Relaxed structures from a DFT study of Rh on Si's site in SiC (P63mc)

They can include metastable forms and reference structures, such as a clean host or a free molecule. Learned potentials proposed many of the starting structures, and made any amorphous part.

A periodic cell (C200RhSi199, net moment 1 μB), relaxed in DD-r2SCAN (15.1% exact exchange):
400
Lattice="15.3472 0 0 -7.6736 13.291 0 0 0 20.0951" pbc="T T T"
Si 6.139 0 -0.002
Si 9.208 0 -0.002
Si 7.673 2.659 -0.002
Si 6.139 5.317 -0.001
Si 9.207 5.317 -0.001
Si -4.605 7.975 -0.001
Si 4.605 7.975 -0.001
Si 7.673 7.975 -0.001
Si -6.139 10.632 -0.001
Si -3.07 10.633 -0.002
Si 0 10.633 -0.002
Si 3.07 10.633 -0.002
Si 6.139 10.632 -0.001
C 6.139 0 1.882
C 9.208 0 1.882
C 1.536 2.658 1.876
C 4.607 2.66 1.878
C 7.673 2.659 1.882
C 10.74 2.66 1.878
C 13.811 2.658 1.876
C 0 5.319 1.876
C 3.072 5.318 1.878
C 6.139 5.317 1.883
C 9.208 5.317 1.883
C 12.275 5.318 1.878
C -4.605 7.975 1.883
C -1.537 7.977 1.878
C 1.537 7.977 1.878
C 4.604 7.975 1.883
C 7.673 7.975 1.884
C -6.139 10.632 1.883
C -3.07 10.633 1.882
C 0 10.633 1.882
C 3.069 10.633 1.882
C 6.139 10.632 1.883
C -4.604 13.288 1.878
C 4.603 13.288 1.878
C 7.673 13.289 1.878
Si 0 1.769 2.5
Si 3.074 1.77 2.499
Si 6.139 1.772 2.509
Si 9.207 1.772 2.509
Si 12.272 1.77 2.499
Si -1.538 4.432 2.5
Si 1.537 4.432 2.5
Si 4.604 4.431 2.509
Si 7.673 4.431 2.511
Si 10.742 4.431 2.509
Si -3.07 7.089 2.509
Si 0 7.095 2.499
Si 3.069 7.089 2.509
Si 6.139 7.089 2.512
Si 9.208 7.089 2.512
Si -4.604 9.747 2.511
Si -1.535 9.748 2.509
Si 1.535 9.748 2.509
Si 4.604 9.747 2.511
Si 7.673 9.747 2.512
Si -6.139 12.405 2.509
Si -3.069 12.405 2.509
Si 0 12.405 2.511
Si 3.069 12.405 2.509
Si 6.138 12.405 2.509
C 0 1.768 4.386
C 3.078 1.767 4.382
C 6.14 1.772 4.4
C 9.207 1.772 4.4
C 12.268 1.767 4.382
C -1.539 4.433 4.386
C 1.538 4.433 4.386
C 4.604 4.431 4.401
C 7.673 4.431 4.402
C 10.743 4.431 4.401
C -3.07 7.089 4.401
C 0 7.1 4.382
C 3.069 7.089 4.401
C 6.138 7.089 4.402
C 9.208 7.089 4.402
C -4.604 9.747 4.402
C -1.535 9.748 4.4
C 1.535 9.748 4.4
C 4.604 9.747 4.402
C 7.673 9.747 4.402
C -6.139 12.405 4.401
C -3.069 12.404 4.4
C 0 12.405 4.401
C 3.068 12.404 4.4
C 6.139 12.405 4.401
Si 0 0.002 5.02
Si 3.07 0.001 5.017
Si 6.139 0 5.021
Si 9.208 0 5.021
Si 12.276 0.001 5.017
Si 1.536 2.658 4.987
Si 4.604 2.657 5.017
Si 7.673 2.658 5.021
Si 10.743 2.657 5.017
Si 13.811 2.658 4.987
Si -3.068 5.316 5.02
Si 0 5.318 4.987
Si 3.068 5.316 5.02
Si 6.139 5.316 5.023
Si 9.208 5.316 5.023
Si -4.604 7.975 5.023
Si -1.534 7.975 5.016
Si 1.533 7.975 5.017
Si 4.604 7.975 5.023
Si 7.673 7.975 5.023
Si -6.139 10.633 5.023
Si -3.069 10.633 5.021
Si 0 10.633 5.021
Si 3.069 10.633 5.021
Si 6.138 10.633 5.023
C 1.611 2.614 6.845
C 13.735 2.614 6.845
C 0 5.405 6.845
C 6.14 0 6.906
C 9.207 0 6.906
C 4.613 2.655 6.904
C 7.673 2.657 6.906
C 10.734 2.655 6.904
C 3.072 5.318 6.908
C 6.139 5.317 6.908
C 9.207 5.317 6.908
C 12.275 5.318 6.908
C -4.605 7.975 6.908
C -1.537 7.984 6.904
C 1.536 7.984 6.904
C 4.605 7.975 6.908
C 7.673 7.975 6.908
C -6.139 10.632 6.908
C -3.069 10.634 6.906
C 0 10.634 6.906
C 3.068 10.634 6.906
C 6.139 10.632 6.908
C -4.597 13.285 6.904
C 4.597 13.285 6.904
C 7.673 13.288 6.908
Si 1.538 0.868 7.545
Si 4.607 0.885 7.537
Si 7.673 0.885 7.536
Si 10.74 0.885 7.537
Si 13.809 0.868 7.545
Rh 0 3.545 7.539
Si 6.143 3.546 7.537
Si 9.204 3.546 7.537
Si 3.087 3.551 7.545
Si 12.26 3.551 7.545
Si -1.549 6.215 7.544
Si 1.549 6.215 7.544
Si 4.607 6.205 7.537
Si 7.673 6.203 7.537
Si 10.74 6.205 7.537
Si -3.073 8.864 7.537
Si 0 8.864 7.537
Si 3.072 8.864 7.537
Si 6.139 8.861 7.537
Si 9.207 8.861 7.537
Si -4.604 11.515 7.537
Si -1.534 11.52 7.536
Si 1.534 11.52 7.536
Si 4.603 11.515 7.537
Si 7.673 11.516 7.537
C 1.535 0.887 9.432
C 4.604 0.886 9.427
C 7.673 0.886 9.426
C 10.742 0.886 9.427
C 13.811 0.887 9.432
C 3.069 3.543 9.432
C 6.139 3.544 9.427
C 9.208 3.544 9.427
C 12.278 3.543 9.432
C -1.534 6.203 9.432
C 1.533 6.203 9.432
C 4.603 6.202 9.428
C 7.673 6.203 9.427
C 10.743 6.202 9.428
C -3.07 8.861 9.427
C 0 8.861 9.427
C 3.069 8.861 9.427
C 6.139 8.861 9.427
C 9.208 8.861 9.427
C -4.604 11.519 9.427
C -1.535 11.519 9.426
C 1.534 11.519 9.426
C 4.604 11.519 9.427
C 7.673 11.52 9.428
C 0 3.544 9.604
Si 6.139 0 10.048
Si 9.208 0 10.048
Si 7.673 2.658 10.048
Si 6.138 5.317 10.048
Si 9.208 5.317 10.048
Si -4.604 7.975 10.048
Si 4.604 7.975 10.048
Si 7.673 7.975 10.048
Si -6.139 10.633 10.048
Si -3.069 10.633 10.048
Si 0 10.633 10.048
Si 3.069 10.633 10.048
Si 6.139 10.633 10.048
Si 0 0.002 10.052
Si 3.07 0 10.05
Si 12.277 0 10.05
Si 1.538 2.656 10.079
Si 4.604 2.658 10.05
Si 10.742 2.658 10.05
Si 13.809 2.656 10.079
Si -3.068 5.316 10.052
Si 0 5.32 10.079
Si 3.068 5.316 10.052
Si -1.535 7.976 10.05
Si 1.534 7.976 10.05
C 0 0.001 11.936
C 3.071 -0.001 11.935
C 6.139 0 11.932
C 9.208 0 11.932
C 12.276 -0.001 11.935
C 4.606 2.657 11.935
C 7.673 2.658 11.932
C 10.741 2.657 11.935
C -3.069 5.316 11.936
C 3.069 5.316 11.936
C 6.138 5.316 11.932
C 9.208 5.316 11.932
C -4.604 7.975 11.932
C -1.535 7.977 11.935
C 1.534 7.977 11.935
C 4.604 7.975 11.932
C 7.673 7.975 11.932
C -6.139 10.633 11.932
C -3.07 10.633 11.932
C 0 10.633 11.932
C 3.069 10.633 11.932
C 6.138 10.633 11.932
C 1.547 2.651 11.961
C 13.799 2.651 11.961
C 0 5.332 11.961
Si 0 1.772 12.57
Si 3.076 1.769 12.574
Si 6.14 1.772 12.561
Si 9.207 1.772 12.561
Si 12.271 1.769 12.574
Si -1.535 4.431 12.57
Si 1.535 4.431 12.57
Si 4.604 4.43 12.562
Si 7.673 4.43 12.56
Si 10.743 4.43 12.562
Si -3.069 7.089 12.562
Si 0 7.096 12.574
Si 3.069 7.089 12.562
Si 6.138 7.089 12.56
Si 9.208 7.089 12.56
Si -4.604 9.747 12.56
Si -1.535 9.748 12.561
Si 1.535 9.748 12.561
Si 4.604 9.747 12.56
Si 7.673 9.747 12.56
Si -6.139 12.405 12.562
Si -3.069 12.404 12.561
Si 0 12.405 12.56
Si 3.068 12.404 12.561
Si 6.138 12.405 12.562
C 0 1.771 14.458
C 3.074 1.769 14.46
C 6.14 1.772 14.451
C 9.207 1.772 14.451
C 12.272 1.769 14.46
C -1.536 4.431 14.458
C 1.535 4.431 14.458
C 4.604 4.43 14.452
C 7.673 4.43 14.45
C 10.742 4.43 14.452
C -3.069 7.089 14.452
C 0 7.095 14.46
C 3.069 7.089 14.452
C 6.139 7.089 14.45
C 9.208 7.089 14.45
C -4.604 9.747 14.45
C -1.535 9.748 14.451
C 1.535 9.748 14.451
C 4.604 9.747 14.45
C 7.673 9.747 14.45
C -6.139 12.405 14.452
C -3.069 12.405 14.451
C 0 12.405 14.45
C 3.068 12.405 14.451
C 6.138 12.405 14.452
Si 0 -0.001 15.073
Si 6.139 0 15.071
Si 9.208 0 15.071
Si 1.536 2.657 15.075
Si 4.606 2.658 15.075
Si 7.673 2.658 15.071
Si 10.74 2.658 15.075
Si 13.81 2.657 15.075
Si -3.07 5.317 15.073
Si 0 5.319 15.075
Si 3.07 5.317 15.073
Si 6.139 5.317 15.071
Si 9.208 5.317 15.071
Si -4.605 7.975 15.071
Si -1.536 7.977 15.075
Si 1.535 7.977 15.075
Si 4.604 7.975 15.071
Si 7.673 7.975 15.071
Si -6.139 10.633 15.071
Si -3.07 10.633 15.071
Si 0 10.634 15.071
Si 3.069 10.633 15.071
Si 6.138 10.633 15.071
Si -4.603 13.29 15.075
Si 4.602 13.29 15.075
C 0 -0.001 16.956
C 6.139 0 16.955
C 9.208 0 16.955
C -1.536 2.658 16.957
C 1.535 2.658 16.957
C 4.605 2.659 16.957
C 7.673 2.659 16.955
C 10.741 2.659 16.957
C -3.071 5.317 16.956
C 0 5.318 16.957
C 3.07 5.317 16.956
C 6.139 5.317 16.955
C 9.207 5.317 16.955
C -4.605 7.975 16.955
C -1.536 7.976 16.957
C 1.536 7.976 16.957
C 4.605 7.975 16.955
C 7.673 7.975 16.955
C -6.139 10.632 16.955
C -3.07 10.633 16.955
C 0 10.633 16.955
C 3.069 10.633 16.955
C 6.139 10.632 16.955
C -4.604 13.29 16.957
C 4.603 13.29 16.957
Si 1.535 0.885 17.583
Si 4.604 0.886 17.583
Si 7.673 0.886 17.583
Si 10.742 0.886 17.583
Si 13.812 0.885 17.583
Si 0 3.545 17.583
Si 3.07 3.545 17.583
Si 6.14 3.545 17.583
Si 9.207 3.545 17.583
Si 12.277 3.545 17.583
Si -1.536 6.203 17.583
Si 1.535 6.203 17.583
Si 4.605 6.203 17.583
Si 7.673 6.203 17.583
Si 10.742 6.203 17.583
Si -3.071 8.861 17.583
Si 0 8.861 17.583
Si 3.07 8.861 17.583
Si 6.139 8.861 17.583
Si 9.208 8.861 17.583
Si -4.605 11.518 17.583
Si -1.535 11.519 17.583
Si 1.535 11.519 17.583
Si 4.604 11.518 17.583
Si 7.673 11.518 17.583
C 1.535 0.885 19.472
C 4.604 0.886 19.473
C 7.673 0.887 19.473
C 10.742 0.886 19.473
C 13.812 0.885 19.472
C 0 3.545 19.471
C 3.07 3.545 19.472
C 6.14 3.546 19.472
C 9.207 3.546 19.472
C 12.276 3.545 19.472
C -1.536 6.203 19.472
C 1.535 6.203 19.472
C 4.605 6.204 19.472
C 7.673 6.203 19.473
C 10.741 6.204 19.472
C -3.071 8.861 19.472
C 0 8.861 19.473
C 3.071 8.861 19.472
C 6.139 8.861 19.473
C 9.208 8.861 19.473
C -4.605 11.518 19.472
C -1.535 11.519 19.473
C 1.535 11.519 19.473
C 4.604 11.518 19.472
C 7.673 11.517 19.472
Si -1.536 2.658 20.089
Si 1.535 2.658 20.089
Si 4.605 2.659 20.091
Si 10.741 2.659 20.091
Si -3.071 5.318 20.091
Si 0 5.317 20.089
Si 3.071 5.318 20.091
Si -1.537 7.976 20.091
Si 1.536 7.976 20.091
Si -7.674 13.289 20.091
Si -4.604 13.289 20.091
Si 4.604 13.289 20.091

A periodic cell (C200RhSi199, charge -1, net moment 2 μB), relaxed in DD-r2SCAN (15.1% exact exchange):
400
Lattice="15.3472 0 0 -7.6736 13.291 0 0 0 20.0951" pbc="T T T"
Si 0 0.001 0
Si 6.139 0 -0.001
Si 9.208 0 -0.001
Si -1.535 2.658 -0.001
Si 1.534 2.658 -0.001
Si 7.673 2.659 -0.001
Si -3.071 5.317 -0.002
Si 0 5.316 -0.002
Si 3.07 5.317 -0.002
Si 6.139 5.317 0
Si 9.208 5.317 0
Si -4.605 7.975 0
Si 4.605 7.975 0
Si 7.673 7.975 0.001
Si -6.139 10.633 0.001
Si -3.07 10.632 -0.001
Si 0 10.632 -0.001
Si 3.07 10.632 -0.001
Si 6.139 10.633 0.001
C 0 0.001 1.882
C 6.139 0 1.881
C 9.207 0 1.881
C 1.537 2.657 1.878
C 4.608 2.66 1.876
C 7.673 2.659 1.881
C 10.739 2.66 1.876
C 13.81 2.657 1.878
C 0 5.317 1.878
C 3.072 5.318 1.878
C 6.139 5.318 1.883
C 9.207 5.318 1.883
C 12.275 5.318 1.878
C -4.605 7.976 1.883
C -1.538 7.976 1.877
C 1.537 7.976 1.877
C 4.605 7.976 1.883
C 7.673 7.976 1.884
C -6.139 10.634 1.884
C -3.07 10.632 1.882
C 0 10.632 1.881
C 3.069 10.632 1.882
C 6.139 10.634 1.884
C -4.604 13.288 1.876
C 4.603 13.288 1.876
Si 0 1.774 2.515
Si 3.075 1.77 2.504
Si 6.139 1.772 2.511
Si 9.207 1.772 2.511
Si 12.271 1.769 2.504
Si -1.538 4.43 2.509
Si 1.538 4.431 2.508
Si 4.604 4.43 2.512
Si 7.673 4.431 2.513
Si 10.743 4.43 2.512
Si -3.07 7.088 2.512
Si 0 7.093 2.503
Si 3.069 7.088 2.512
Si 6.139 7.089 2.514
Si 9.208 7.089 2.514
Si -4.605 9.748 2.513
Si -1.535 9.746 2.511
Si 1.535 9.746 2.511
Si 4.604 9.748 2.513
Si 7.673 9.749 2.514
Si -6.139 12.408 2.513
Si -3.07 12.405 2.511
Si 0 12.405 2.512
Si 3.069 12.405 2.511
Si 6.139 12.408 2.513
C 0 1.778 4.399
C 3.084 1.766 4.377
C 6.142 1.771 4.399
C 9.205 1.771 4.399
C 12.262 1.765 4.377
C -1.542 4.433 4.388
C 1.542 4.433 4.388
C 4.606 4.43 4.401
C 7.673 4.431 4.402
C 10.741 4.43 4.401
C -3.071 7.089 4.401
C 0 7.099 4.38
C 3.07 7.09 4.401
C 6.139 7.09 4.403
C 9.208 7.09 4.403
C -4.605 9.749 4.402
C -1.536 9.747 4.4
C 1.535 9.747 4.4
C 4.605 9.749 4.402
C 7.673 9.75 4.403
C -6.139 12.409 4.403
C -3.067 12.403 4.399
C 0 12.403 4.4
C 3.067 12.403 4.399
C 6.139 12.409 4.403
Si 0 0.013 5.028
Si 3.073 0.005 5.02
Si 6.139 0 5.022
Si 9.207 0 5.022
Si 12.274 0.005 5.02
Si 1.546 2.662 5.018
Si 4.606 2.656 5.024
Si 7.673 2.657 5.024
Si 10.741 2.656 5.024
Si 13.8 2.661 5.019
Si -3.068 5.314 5.025
Si 0 5.315 5
Si 3.068 5.315 5.025
Si 6.138 5.316 5.025
Si 9.208 5.316 5.025
Si -4.604 7.976 5.024
Si -1.533 7.972 5.021
Si 1.532 7.972 5.021
Si 4.603 7.976 5.024
Si 7.673 7.977 5.024
Si -6.139 10.638 5.025
Si -3.068 10.633 5.023
Si 0 10.631 5.022
Si 3.068 10.633 5.023
Si 6.139 10.638 5.025
C 1.688 2.612 6.849
C 13.657 2.61 6.849
C 0.001 5.416 6.841
C 0 0.014 6.912
C 4.638 2.66 6.908
C 7.673 2.659 6.907
C 10.708 2.66 6.908
C 3.082 5.319 6.907
C 6.143 5.32 6.909
C 9.204 5.32 6.909
C 12.266 5.318 6.907
C -4.608 7.979 6.908
C -1.54 7.982 6.905
C 1.54 7.982 6.906
C 4.608 7.979 6.908
C 7.673 7.979 6.908
C -6.14 10.638 6.909
C -3.068 10.632 6.906
C 0 10.631 6.906
C 3.068 10.632 6.907
C 6.14 10.638 6.909
C -4.59 13.28 6.904
C -1.532 13.288 6.906
C 1.531 13.288 6.906
C 4.589 13.279 6.904
Si 1.553 0.893 7.537
Si 4.61 0.89 7.534
Si 7.673 0.886 7.534
Si 10.736 0.89 7.534
Si 13.793 0.893 7.537
Rh 0 3.533 7.519
Si 3.093 3.543 7.539
Si 6.149 3.545 7.536
Si 9.198 3.545 7.536
Si 12.254 3.541 7.539
Si -1.542 6.197 7.535
Si 1.542 6.197 7.535
Si 4.606 6.205 7.535
Si 7.673 6.207 7.536
Si 10.741 6.204 7.535
Si -3.07 8.862 7.535
Si 0 8.857 7.534
Si 3.07 8.862 7.535
Si 6.14 8.866 7.536
Si 9.207 8.866 7.536
Si -4.601 11.518 7.535
Si -1.534 11.518 7.534
Si 1.533 11.518 7.534
Si 4.6 11.518 7.535
Si 7.673 11.533 7.536
C 1.539 0.89 9.43
C 4.607 0.886 9.427
C 7.673 0.886 9.426
C 10.74 0.886 9.427
C 13.807 0.89 9.43
C 3.077 3.543 9.433
C 6.142 3.546 9.429
C 9.205 3.546 9.429
C 12.269 3.543 9.433
C -1.533 6.199 9.427
C 1.533 6.199 9.427
C 4.605 6.204 9.427
C 7.673 6.205 9.427
C 10.742 6.204 9.427
C -3.069 8.86 9.427
C 0 8.859 9.426
C 3.069 8.86 9.427
C 6.139 8.864 9.427
C 9.208 8.864 9.427
C -4.603 11.52 9.427
C -1.534 11.518 9.426
C 1.534 11.518 9.426
C 4.602 11.519 9.427
C 7.673 11.524 9.428
C -0.001 3.535 9.603
Si 0 0.011 10.044
Si 3.069 0.004 10.046
Si 6.138 0 10.046
Si 9.208 0 10.046
Si 12.278 0.004 10.046
Si 4.604 2.66 10.049
Si 7.673 2.659 10.048
Si 10.742 2.66 10.049
Si -3.067 5.312 10.045
Si 3.066 5.312 10.045
Si 6.138 5.317 10.046
Si 9.208 5.317 10.046
Si -4.604 7.975 10.046
Si -1.534 7.968 10.045
Si 1.533 7.968 10.045
Si 4.604 7.975 10.046
Si 7.673 7.977 10.046
Si -6.14 10.637 10.045
Si -3.069 10.632 10.045
Si 0 10.63 10.045
Si 3.069 10.632 10.046
Si 6.139 10.637 10.045
Si -1.534 2.665 10.068
Si 1.534 2.665 10.068
Si 0 5.302 10.065
C 0 0.002 11.933
C 3.072 -0.001 11.934
C 6.139 -0.001 11.932
C 9.207 -0.001 11.932
C 12.274 -0.001 11.935
C 4.608 2.656 11.937
C 7.673 2.657 11.934
C 10.739 2.656 11.937
C -3.07 5.316 11.934
C 3.069 5.316 11.934
C 6.139 5.317 11.933
C 9.208 5.317 11.933
C -4.604 7.975 11.932
C -1.535 7.975 11.933
C 1.534 7.975 11.933
C 4.604 7.975 11.932
C 7.673 7.976 11.932
C -6.139 10.634 11.932
C -3.069 10.633 11.931
C 0 10.632 11.931
C 3.069 10.633 11.932
C 6.139 10.634 11.932
C 1.551 2.65 11.961
C 13.796 2.649 11.961
C 0 5.33 11.957
Si 0 1.776 12.565
Si 3.075 1.77 12.572
Si 6.139 1.772 12.56
Si 9.207 1.772 12.56
Si 12.272 1.77 12.572
Si -1.534 4.428 12.565
Si 1.533 4.428 12.565
Si 4.603 4.429 12.56
Si 7.673 4.43 12.559
Si 10.744 4.429 12.56
Si -3.069 7.087 12.559
Si 0 7.091 12.569
Si 3.068 7.087 12.559
Si 6.138 7.089 12.558
Si 9.208 7.089 12.558
Si -4.605 9.747 12.558
Si -1.535 9.745 12.558
Si 1.535 9.746 12.558
Si 4.604 9.747 12.558
Si 7.673 9.749 12.558
Si -6.139 12.408 12.559
Si -3.069 12.404 12.559
Si 0 12.404 12.558
Si 3.069 12.404 12.559
Si 6.139 12.408 12.559
C 6.139 7.089 14.45
C 9.208 7.089 14.45
C -4.605 9.747 14.45
C 4.604 9.747 14.45
C 7.673 9.747 14.45
C 0 12.404 14.45
C 0 1.771 14.457
C 3.075 1.769 14.461
C 6.14 1.771 14.452
C 9.207 1.771 14.452
C 12.271 1.769 14.461
C -1.536 4.431 14.457
C 1.536 4.431 14.457
C 4.604 4.43 14.452
C 7.673 4.43 14.45
C 10.742 4.43 14.452
C -3.07 7.089 14.451
C 0 7.094 14.459
C 3.069 7.089 14.451
C -1.535 9.747 14.45
C 1.535 9.747 14.45
C -6.139 12.406 14.451
C -3.069 12.404 14.451
C 3.068 12.404 14.451
C 6.138 12.406 14.451
Si 0 0.001 15.072
Si 3.071 -0.001 15.074
Si 6.139 -0.001 15.07
Si 9.208 -0.001 15.07
Si 12.276 -0.001 15.074
Si 1.536 2.657 15.073
Si 4.606 2.658 15.074
Si 7.673 2.658 15.071
Si 10.741 2.657 15.074
Si 13.811 2.657 15.073
Si -3.07 5.316 15.072
Si 0 5.318 15.072
Si 3.069 5.316 15.072
Si 6.139 5.316 15.07
Si 9.208 5.316 15.07
Si -4.604 7.975 15.07
Si -1.535 7.976 15.073
Si 1.535 7.976 15.073
Si 4.604 7.975 15.07
Si 7.673 7.975 15.07
Si -6.139 10.634 15.07
Si -3.069 10.633 15.07
Si 0 10.632 15.07
Si 3.069 10.633 15.07
Si 6.139 10.634 15.07
C 0 -0.001 16.956
C 6.139 0 16.955
C 9.208 0 16.955
C -1.536 2.658 16.957
C 1.535 2.658 16.957
C 4.606 2.659 16.957
C 7.673 2.659 16.955
C 10.741 2.659 16.957
C -3.071 5.317 16.956
C 0 5.317 16.957
C 3.07 5.317 16.956
C 6.139 5.317 16.954
C 9.207 5.317 16.954
C -4.605 7.975 16.954
C -1.536 7.975 16.956
C 1.536 7.975 16.956
C 4.605 7.975 16.954
C 7.673 7.975 16.955
C -6.139 10.633 16.954
C -3.07 10.633 16.954
C 0 10.633 16.954
C 3.069 10.633 16.954
C 6.139 10.633 16.954
C -4.604 13.289 16.957
C 4.603 13.289 16.957
Si 1.534 0.886 17.584
Si 4.604 0.886 17.584
Si 7.673 0.886 17.583
Si 10.742 0.886 17.584
Si 13.812 0.886 17.584
Si 0 3.544 17.584
Si 3.07 3.545 17.584
Si 6.14 3.545 17.584
Si 9.207 3.545 17.584
Si 12.277 3.545 17.584
Si -1.535 6.202 17.584
Si 1.535 6.202 17.584
Si 4.605 6.203 17.583
Si 7.673 6.203 17.583
Si 10.742 6.203 17.583
Si -3.071 8.861 17.583
Si 0 8.861 17.583
Si 3.07 8.861 17.583
Si 6.139 8.861 17.583
Si 9.208 8.861 17.583
Si -4.605 11.518 17.583
Si -1.535 11.519 17.583
Si 1.535 11.519 17.583
Si 4.604 11.518 17.584
Si 7.673 11.519 17.584
C 1.535 0.885 19.472
C 4.604 0.886 19.472
C 7.673 0.887 19.473
C 10.742 0.886 19.472
C 13.812 0.885 19.472
C 0 3.544 19.472
C 3.07 3.545 19.472
C 6.14 3.546 19.472
C 9.207 3.546 19.472
C 12.277 3.545 19.472
C -1.536 6.203 19.472
C 1.535 6.203 19.472
C 4.605 6.204 19.472
C 7.673 6.204 19.473
C 10.741 6.204 19.472
C -3.071 8.861 19.472
C 0 8.861 19.472
C 3.071 8.861 19.472
C 6.139 8.861 19.473
C 9.208 8.861 19.473
C -4.605 11.517 19.472
C -1.535 11.519 19.472
C 1.535 11.519 19.472
C 4.604 11.517 19.472
C 7.673 11.519 19.473
Si 4.605 2.66 20.092
Si 10.741 2.66 20.092
Si -1.536 7.975 20.092
Si 1.536 7.975 20.092
Si -4.605 13.29 20.092
Si 4.604 13.29 20.092
